Relaxed structures: Pnma BiCuS2(100) on P4/nmm LaOF(101)

1 cell of BiCuS2(100) on 2 of LaOF(101), with [010] along [010]; the film is strained by +4.3% and −1.6% in the plane and −0.7% along its normal. The learned potential PET-MAD placed the film on the substrate, for up to three pairs of terminations. DFT then relaxed up to 6 Å on each side of the interface, with the rest of the substrate held and the rest of the film rigid, and the same atoms of each slab alone.

The interface (16 Bi, 16 Cu, 24 F, 24 La, 24 O and 32 S atoms), relaxed in r2SCAN+rVV10:
136
Lattice="4.0587 0 0 0 14.1534 0 0 0 57.6" pbc="T T F"
O 2.03 1.323 7.281
F 0.004 4.91 7.297
O 2.03 8.399 7.281
F 0.004 11.986 7.297
La 0.003 0.354 7.963
La 0.003 7.431 7.963
La 2.028 3.521 8.17
La 2.028 10.597 8.17
O 0.001 2.499 8.921
O 0.001 9.575 8.921
F 2.031 6.055 8.952
F 2.031 13.132 8.952
F 0.003 0.146 10.524
O 2.029 3.666 10.539
F 0.003 7.223 10.524
O 2.029 10.742 10.539
La 0 2.652 11.274
La 0 9.729 11.274
La 2.026 5.861 11.493
La 2.026 12.938 11.493
F 2.029 1.304 12.221
O 0 4.842 12.221
F 2.029 8.381 12.221
O 0 11.919 12.221
F 0 2.468 13.883
O 2.029 6.006 13.883
F 0 9.544 13.883
O 2.029 13.083 13.883
La 0 4.979 14.603
La 0 12.055 14.603
La 2.029 1.121 14.826
La 2.029 8.198 14.826
O 0 0.093 15.546
F 2.029 3.632 15.546
O 0 7.17 15.546
F 2.029 10.708 15.546
O 2.029 1.257 17.208
F 0 4.796 17.208
O 2.029 8.334 17.208
F 0 11.872 17.208
La 0 0.23 17.928
La 0 7.306 17.928
La 2.029 3.449 18.151
La 2.029 10.525 18.151
O 0 2.421 18.87
F 2.029 5.96 18.87
O 0 9.498 18.87
F 2.029 13.036 18.87
F 0 0.047 20.533
O 2.029 3.585 20.533
F 0 7.123 20.533
O 2.029 10.662 20.533
La 0 9.635 21.236
La 0.003 2.542 21.266
La 2.004 5.758 21.493
La 2.061 12.868 21.482
F 2.054 1.172 22.135
F 2.012 8.322 22.198
O 0.041 11.836 22.235
O 4.028 4.728 22.263
F 0.053 1.853 23.736
O 1.952 6.061 23.828
F 4.014 9.466 23.775
O 2.122 13.034 23.877
F 1.983 3.446 24.468
La 3.989 4.94 24.618
La 0.058 11.887 24.584
La 1.925 8.159 24.724
La 2.115 1.035 24.766
F 2.051 10.583 25.351
O 3.927 7.278 25.506
O 0.262 13.942 25.819
S 3.161 2.322 27.243
S 1.526 5.288 27.274
Bi 0.427 0.114 27.935
Bi 3.661 6.948 27.914
Cu 1.174 3.178 28.061
S 2.752 12.446 28.544
S 1.338 9.26 28.595
Cu 3.46 10.365 28.614
S 1.065 3.173 30.33
S 3.269 6.379 30.512
Bi 3.052 1.521 30.932
Cu 3.135 12.362 30.855
Cu 1.262 5.307 31.08
Bi 1.353 8.557 31.145
S 1.116 13.36 31.654
S 3.304 10.249 31.776
S 1.16 5.143 33.329
S 3.187 2.022 33.422
Bi 3.188 6.77 34.005
Cu 1.155 2.961 34.112
Cu 3.185 10.044 34.089
Bi 1.155 13.848 34.202
S 1.156 9.1 34.779
S 3.187 12.22 34.877
S 1.155 3.068 36.395
S 3.188 6.189 36.499
Bi 3.185 1.442 37.068
Cu 1.159 5.246 37.183
Cu 3.188 12.32 37.162
Bi 1.161 8.518 37.272
S 1.159 13.266 37.846
S 3.188 10.146 37.947
S 1.16 5.143 39.466
S 3.187 2.022 39.56
Bi 3.188 6.77 40.143
Cu 1.155 2.961 40.25
Cu 3.185 10.044 40.227
Bi 1.155 13.848 40.339
S 1.156 9.1 40.917
S 3.187 12.22 41.015
S 1.155 3.068 42.532
S 3.188 6.189 42.637
Bi 3.185 1.442 43.205
Cu 1.159 5.246 43.321
Cu 3.188 12.32 43.3
Bi 1.161 8.518 43.41
S 1.159 13.266 43.984
S 3.188 10.146 44.084
S 1.161 5.16 45.613
S 3.195 2.04 45.703
Bi 3.193 6.811 46.3
Cu 1.168 2.979 46.4
Cu 3.184 10.013 46.353
Bi 1.163 13.893 46.539
S 3.198 12.208 46.991
S 1.154 9.094 47.116
S 1.114 2.858 48.693
Cu 1.19 5.073 48.725
S 3.212 6.138 48.772
Cu 2.786 12.001 49.173
S 1.257 13.656 49.637
Bi 1.11 8.633 49.652
Bi 2.932 1.44 49.962
S 3.138 10.196 50.367

The strained slab of Pnma BiCuS2(100) alone (16 Bi, 16 Cu and 32 S atoms), relaxed in r2SCAN+rVV10:
64
Lattice="4.0587 0 0 0 14.1534 0 0 0 38.4" pbc="T T F"
S 1.116 5.12 7.537
Bi 0.997 13.735 7.906
S 3.464 1.54 8.199
Bi 3.154 6.683 8.275
Cu 0.716 3.302 8.684
S 1.178 9.145 9.137
Cu 3.211 10.202 9.178
S 3.185 12.403 9.222
S 3.215 6.207 10.797
S 1.223 3.087 10.851
Bi 3.26 1.402 11.377
Cu 3.235 12.267 11.515
Cu 1.192 5.263 11.558
Bi 1.181 8.458 11.62
S 1.202 13.262 12.175
S 3.213 10.113 12.302
S 1.196 5.126 13.82
S 3.223 2.005 13.914
Bi 3.224 6.753 14.497
Cu 1.191 2.944 14.604
Cu 3.221 10.027 14.581
Bi 1.191 13.831 14.693
S 1.193 9.083 15.271
S 3.223 12.203 15.369
S 1.191 3.051 16.886
S 3.224 6.173 16.991
Bi 3.221 1.425 17.559
Cu 1.196 5.229 17.675
Cu 3.224 12.303 17.654
Bi 1.197 8.501 17.764
S 1.195 13.249 18.338
S 3.225 10.129 18.438
S 1.196 5.126 19.958
S 3.223 2.005 20.051
Bi 3.224 6.753 20.634
Cu 1.191 2.944 20.741
Cu 3.221 10.027 20.718
Bi 1.191 13.831 20.831
S 1.193 9.083 21.408
S 3.223 12.203 21.507
S 1.191 3.051 23.024
S 3.224 6.173 23.128
Bi 3.221 1.425 23.697
Cu 1.196 5.229 23.812
Cu 3.224 12.303 23.792
Bi 1.197 8.501 23.901
S 1.195 13.249 24.476
S 3.225 10.129 24.576
S 1.198 5.143 26.104
S 3.231 2.023 26.195
Bi 3.23 6.794 26.791
Cu 3.221 9.996 26.845
Cu 1.204 2.962 26.892
Bi 1.199 13.876 27.031
S 3.234 12.191 27.483
S 1.19 9.077 27.608
S 1.15 2.841 29.184
Cu 1.226 5.056 29.217
S 3.248 6.121 29.264
Cu 2.823 11.984 29.665
Bi 1.146 8.616 30.143
S 1.294 13.639 30.129
Bi 2.969 1.423 30.454
S 3.174 10.179 30.859
